Relaxed crystal structures

Ge3SiO8 (P3221), relaxed in HSE06:
{"group": "P3_221", "cell": {"a": 10.087, "c": 5.628}, "sites": [["Ge", "3a", 0.2673, 0, "2/3"], ["Ge", "6c", 0.2297, 0.7323, 0.0138], ["Si", "3a", 0.7745, 0, "2/3"], ["O", "6c", 0.0581, 0.7116, 0.1148], ["O", "6c", 0.0642, 0.2006, 0.1007], ["O", "6c", 0.1434, 0.4425, 0.4394], ["O", "6c", 0.197, 0.5549, 0.9172]]}

GeO2 (P3221), relaxed in HSE06:
{"group": "P3_221", "cell": {"a": 5.067, "c": 5.7}, "sites": [["Ge", "3a", 0.4562, 0, "2/3"], ["O", "6c", 0.4013, 0.2951, 0.762]]}

GeO2 (C2/c), relaxed in HSE06:
{"group": "I2/a", "cell": {"a": 8.905, "b": 5.047, "c": 11.324, "beta": 90.73}, "sites": [["Ge", "4e", 0.25, 0.9561, 0], ["Ge", "8f", 0.0218, 0.2586, 0.1664], ["O", "8f", 0.9593, 0.0872, 0.2899], ["O", "8f", 0.197, 0.1519, 0.1193], ["O", "8f", 0.8964, 0.2465, 0.0473]]}

GeSiO4 (C2/c), relaxed in HSE06:
{"group": "C2/c", "cell": {"a": 7.304, "b": 12.672, "c": 7.478, "beta": 120.87}, "sites": [["Si", "8f", 0.1356, 0.1071, 0.0704], ["Ge", "8f", 0.5086, 0.1586, 0.5402], ["O", "4a", 0, 0, 0], ["O", "4e", 0.5, 0.1065, 0.75], ["O", "8f", 0.2481, 0.1275, 0.935], ["O", "8f", 0.3097, 0.0996, 0.3163], ["O", "8f", 0.0272, 0.2052, 0.4742]]}

GeO2 (I-42d), relaxed in HSE06:
{"group": "I-42d", "cell": {"a": 7.267, "c": 5.937}, "sites": [["Ge", "8d", 0.0781, 0.25, 0.125], ["O", "16e", 0.2237, 0.0574, 0.1186]]}

TiGeO4 (P3121), relaxed in HSE06:
{"group": "P3_121", "cell": {"a": 5.459, "c": 11.966}, "sites": [["Ge", "3a", 0.4728, 0, "1/3"], ["Ti", "3b", 0.4731, 0, "5/6"], ["O", "6c", 0.4178, 0.2564, 0.3951], ["O", "6c", 0.4194, 0.2665, 0.8979]]}
